Relaxed structures: P41212 SiO2(101) on C2/c BiO2(100)

2 cells of SiO2(101) on 3 of BiO2(100), with [010] along [010]; the film is strained by +4.3% and −1.4% in the plane and −0.7% along its normal. The learned potential PET-MAD placed the film on the substrate, for up to three pairs of terminations. DFT then relaxed up to 6 Å on each side of the interface, with the rest of the substrate held and the rest of the film rigid, and the same atoms of each slab alone.

The interface (48 Bi, 176 O and 40 Si atoms), relaxed in r2SCAN+rVV10:
264
Lattice="5.1653 0 0 0 16.6869 0 0 0 57.6" pbc="T T F"
Bi 3.697 1.939 7.083
Bi 3.697 7.501 7.083
Bi 3.697 13.063 7.083
O 0.402 1.126 7.614
O 4.634 3.796 7.552
O 0.402 6.689 7.614
O 4.634 9.358 7.552
O 0.402 12.251 7.614
O 4.634 14.92 7.552
O 2.357 3.048 8.578
O 2.357 8.61 8.578
O 2.357 14.172 8.578
O 3.01 0.514 8.696
O 3.01 6.077 8.696
O 3.01 11.639 8.696
Bi 3.931 4.289 9.408
Bi 3.931 9.851 9.408
Bi 3.931 15.414 9.408
Bi 1.235 1.476 9.458
Bi 1.235 7.038 9.458
Bi 1.235 12.601 9.458
O 4.843 2.612 10.343
O 0.382 5.327 10.298
O 4.843 8.174 10.343
O 0.382 10.889 10.298
O 4.843 13.736 10.343
O 0.382 16.452 10.298
O 3.03 4.745 11.217
O 3.03 10.307 11.217
O 3.03 15.869 11.217
O 2.124 1.957 11.271
O 2.124 7.519 11.271
O 2.124 13.082 11.271
Bi 3.802 1.066 12.351
Bi 1.363 3.847 12.351
Bi 3.802 6.628 12.351
Bi 1.363 9.41 12.351
Bi 3.802 12.191 12.351
Bi 1.363 14.972 12.351
O 2.144 0.163 13.447
O 3.021 2.945 13.447
O 2.144 5.726 13.447
O 3.021 8.507 13.447
O 2.144 11.288 13.447
O 3.021 14.069 13.447
O 0.334 2.335 14.421
O 4.831 5.116 14.421
O 0.334 7.897 14.421
O 4.831 10.678 14.421
O 0.334 13.459 14.421
O 4.831 16.241 14.421
Bi 1.291 0.657 15.28
Bi 3.874 3.438 15.28
Bi 1.291 6.219 15.28
Bi 3.874 9 15.28
Bi 1.291 11.781 15.28
Bi 3.874 14.562 15.28
O 2.917 1.76 16.14
O 2.249 4.541 16.14
O 2.917 7.322 16.14
O 2.249 10.103 16.14
O 2.917 12.884 16.14
O 2.249 15.666 16.14
O 0.438 1.15 17.114
O 4.727 3.931 17.114
O 0.438 6.712 17.114
O 4.727 9.493 17.114
O 0.438 12.275 17.114
O 4.727 15.056 17.114
Bi 3.946 0.247 18.21
Bi 1.22 3.028 18.21
Bi 3.946 5.809 18.21
Bi 1.22 8.591 18.21
Bi 3.946 11.372 18.21
Bi 1.22 14.153 18.21
O 4.727 2.126 19.305
O 0.438 4.907 19.305
O 4.727 7.688 19.305
O 0.438 10.469 19.305
O 4.727 13.25 19.305
O 0.438 16.032 19.305
O 2.249 1.516 20.279
O 2.917 4.297 20.279
O 2.249 7.078 20.279
O 2.917 9.859 20.279
O 2.249 12.64 20.279
O 2.917 15.422 20.279
Bi 3.874 2.619 21.139
Bi 1.291 5.4 21.139
Bi 3.874 8.181 21.139
Bi 1.291 10.962 21.139
Bi 3.874 13.744 21.139
Bi 1.291 16.525 21.139
O 4.831 0.941 21.998
O 0.334 3.722 21.998
O 4.831 6.503 21.998
O 0.334 9.284 21.998
O 4.831 12.066 21.998
O 0.334 14.847 21.998
O 2.144 0.331 22.972
O 3.021 3.112 22.972
O 2.144 5.893 22.972
O 3.021 8.675 22.972
O 2.144 11.456 22.972
O 3.021 14.237 22.972
Bi 1.363 2.209 24.068
Bi 3.802 4.991 24.068
Bi 1.363 7.772 24.068
Bi 3.802 10.553 24.068
Bi 1.363 13.334 24.068
Bi 3.802 16.115 24.068
O 3.032 6.835 25.102
O 3.021 1.312 25.223
O 2.219 4.038 25.235
O 2.166 9.645 25.191
O 2.904 12.383 25.245
O 2.161 15.189 25.229
O 4.835 8.867 25.698
O 0.426 6.247 25.989
O 0.176 0.522 26.153
O 4.991 3.481 26.217
O 0.034 11.499 26.185
O 4.872 14.386 26.219
Bi 3.978 7.303 26.87
Bi 1.101 9.866 26.928
Bi 3.804 12.803 27.044
Bi 1.208 15.621 27.021
Bi 3.936 1.91 27.06
Bi 1.407 4.677 27.087
O 3.195 5.598 27.7
O 2.269 8.261 27.668
O 2.245 13.933 27.844
O 2.7 0.287 27.876
O 2.276 2.9 27.958
O 2.307 11.268 27.971
O 5.003 8.723 28.281
O 0.539 5.652 28.714
O 4.916 1.926 28.876
O 4.644 12.521 28.888
O 0.558 15.851 28.977
Bi 1.538 0.931 29.53
Bi 1.076 7.5 29.566
Bi 1.455 12.482 29.556
O 4.111 7.34 30.363
O 1.216 10.449 30.525
O 3.089 16.255 30.68
O 3.647 5.056 31.676
Si 3.728 6.693 31.747
O 3.653 13.619 31.663
Si 3.18 15.195 31.844
Si 1.283 10.668 32.108
Si 1.38 2.132 32.181
O 2.238 7.125 32.269
O 2.856 2.661 32.443
O 0.258 3.248 32.353
O 1.64 14.973 32.414
O 2.743 11.263 32.532
O 0.183 11.794 32.531
Si 3.942 3.864 32.678
Si 3.869 12.398 32.727
O 1.02 0.798 32.937
O 4.818 7.06 32.893
O 1.019 9.335 33.003
O 4.252 15.711 33.012
Si 1.075 7.74 33.203
Si 0.658 15.909 33.262
O 3.85 4.397 34.207
O 3.788 12.945 34.262
O 1.349 7.33 34.736
O 1.097 15.675 34.788
O 3.939 2.405 35.764
Si 3.649 3.989 35.764
O 3.948 10.765 35.764
Si 3.644 12.356 35.755
O 2.117 4.252 36.25
Si 1.541 7.837 36.237
O 2.117 12.595 36.25
Si 1.541 16.18 36.237
O 3.067 0.014 36.347
O 3.067 8.358 36.347
O 0.484 0.643 36.652
O 4.7 4.75 36.749
O 0.484 8.986 36.652
O 4.7 13.093 36.749
Si 4.124 1.164 36.763
Si 4.124 9.508 36.763
Si 1.062 5.002 37.218
O 1.362 6.586 37.238
Si 1.062 13.345 37.218
O 1.362 14.93 37.238
O 3.83 1.685 38.264
O 3.83 10.029 38.264
O 1.244 4.453 38.724
O 1.244 12.797 38.724
O 3.943 7.896 39.749
O 3.943 16.239 39.749
Si 3.644 1.137 39.77
Si 3.644 9.48 39.77
O 2.117 1.39 40.238
Si 1.541 4.974 40.225
O 2.117 9.733 40.238
Si 1.541 13.318 40.225
O 3.067 5.496 40.335
O 3.067 13.839 40.335
O 0.484 6.124 40.64
O 0.484 14.468 40.64
O 4.7 1.888 40.737
O 4.7 10.231 40.737
Si 4.124 6.646 40.75
Si 4.124 14.989 40.75
Si 1.062 2.139 41.206
O 1.362 3.724 41.226
Si 1.062 10.483 41.206
O 1.362 12.068 41.226
O 3.83 7.167 42.252
O 3.83 15.51 42.252
O 1.244 1.591 42.712
O 1.244 9.935 42.712
O 3.943 5.033 43.737
O 3.943 13.377 43.737
Si 3.644 6.618 43.758
Si 3.644 14.962 43.758
Si 1.541 2.112 44.213
O 2.117 6.871 44.225
Si 1.541 10.456 44.213
O 2.117 15.214 44.225
O 3.067 2.634 44.322
O 3.067 10.977 44.322
O 0.484 3.262 44.627
O 0.484 11.605 44.627
Si 4.124 3.784 44.738
O 4.7 7.369 44.725
Si 4.124 12.127 44.738
O 4.7 15.712 44.725
O 1.361 0.863 45.236
Si 1.064 7.617 45.194
O 1.361 9.207 45.236
Si 1.064 15.96 45.194
O 3.826 4.3 46.221
O 3.826 12.643 46.221
O 1.225 7.095 46.725
O 1.225 15.438 46.725
Si 3.427 3.973 47.744
Si 3.427 12.317 47.744
O 3.56 2.292 47.856
O 3.56 10.635 47.856
O 1.896 4.342 47.958
O 1.896 12.685 47.958
Si 3.919 0.874 48.341
Si 1.304 7.495 48.28
Si 3.919 9.217 48.341
Si 1.304 15.838 48.28
O 0.244 0.42 48.488
O 0.244 8.763 48.488
O 2.797 8.155 48.554
O 2.797 16.499 48.554
O 4.502 4.617 48.703
O 4.502 12.961 48.703
Si 0.899 4.677 49.268
O 1.071 6.36 49.337
Si 0.899 13.021 49.268
O 1.071 14.703 49.337
O 1.205 3.805 50.492
O 1.205 12.149 50.492

The strained slab of P41212 SiO2(101) alone (80 O and 40 Si atoms), relaxed in r2SCAN+rVV10:
120
Lattice="5.1653 0 0 0 16.6869 0 0 0 33.6" pbc="T T F"
O 3.8 7.876 6.991
O 3.672 16.262 7.018
O 3.807 5.203 7.975
O 3.791 13.566 7.976
Si 3.529 6.873 8.111
Si 3.471 15.229 8.124
O 1.967 6.754 8.698
O 4.696 11.203 8.715
O 1.916 15.056 8.724
O 2.826 2.835 8.794
O 0.213 3.285 8.813
Si 1.381 2.262 8.886
Si 0.964 10.628 8.894
O 2.155 11.63 8.869
Si 3.933 4.049 9.028
Si 3.61 12.408 9.022
O 1.112 0.815 9.329
O 1.172 9.172 9.348
O 4.521 7.17 9.449
O 4.473 15.529 9.453
Si 0.901 7.524 9.577
Si 0.856 15.861 9.584
O 3.825 4.462 10.588
O 3.787 12.804 10.581
O 1.284 7.292 11.127
O 1.256 15.641 11.131
O 3.961 2.394 12.114
Si 3.662 3.984 12.127
O 3.972 10.74 12.112
Si 3.658 12.327 12.127
O 2.132 4.232 12.611
Si 1.556 7.817 12.599
O 2.132 12.576 12.611
Si 1.556 16.16 12.599
O 3.082 8.338 12.709
O 3.082 16.682 12.709
O 0.499 0.623 13.013
O 0.499 8.967 13.013
Si 4.138 1.145 13.124
O 4.714 4.73 13.111
Si 4.138 9.488 13.124
O 4.714 13.073 13.111
Si 1.076 4.982 13.58
O 1.377 6.567 13.6
Si 1.076 13.325 13.58
O 1.377 14.91 13.6
O 3.844 1.666 14.626
O 3.844 10.009 14.626
O 1.258 4.434 15.086
O 1.258 12.777 15.086
Si 3.658 1.117 16.132
O 3.957 7.876 16.111
Si 3.658 9.461 16.132
O 3.957 16.219 16.111
O 2.132 1.37 16.599
Si 1.556 4.955 16.587
O 2.132 9.713 16.599
Si 1.556 13.298 16.587
O 3.082 5.476 16.696
O 3.082 13.819 16.696
O 0.499 6.104 17.001
O 0.499 14.448 17.001
O 4.714 1.868 17.099
Si 4.138 6.626 17.112
O 4.714 10.211 17.099
Si 4.138 14.969 17.112
Si 1.076 2.12 17.567
O 1.377 3.704 17.587
Si 1.076 10.463 17.567
O 1.377 12.048 17.587
O 3.844 7.147 18.613
O 3.844 15.491 18.613
O 1.258 1.571 19.073
O 1.258 9.915 19.073
O 3.957 5.014 20.099
Si 3.658 6.599 20.119
O 3.957 13.357 20.099
Si 3.658 14.942 20.119
Si 1.556 2.093 20.574
O 2.132 6.851 20.587
Si 1.556 10.436 20.574
O 2.132 15.195 20.587
O 3.082 2.614 20.684
O 3.082 10.957 20.684
O 0.499 3.242 20.989
O 0.499 11.586 20.989
Si 4.138 3.764 21.1
O 4.714 7.349 21.086
Si 4.138 12.107 21.1
O 4.714 15.693 21.086
O 1.376 0.844 21.598
Si 1.078 7.597 21.555
O 1.376 9.187 21.598
Si 1.078 15.94 21.555
O 3.84 4.28 22.583
O 3.84 12.623 22.583
O 1.239 7.075 23.087
O 1.239 15.418 23.087
Si 3.442 3.954 24.106
Si 3.442 12.297 24.106
O 3.574 2.272 24.218
O 3.574 10.616 24.218
O 1.91 4.322 24.319
O 1.91 12.665 24.319
Si 1.319 7.475 24.641
Si 1.319 15.819 24.641
Si 3.933 0.854 24.702
Si 3.933 9.198 24.702
O 0.258 0.4 24.85
O 0.258 8.743 24.85
O 2.811 8.136 24.916
O 2.811 16.479 24.916
O 4.517 4.598 25.065
O 4.517 12.941 25.065
Si 0.913 4.658 25.63
Si 0.913 13.001 25.63
O 1.086 6.34 25.699
O 1.086 14.684 25.699
O 1.22 3.785 26.854
O 1.22 12.129 26.854
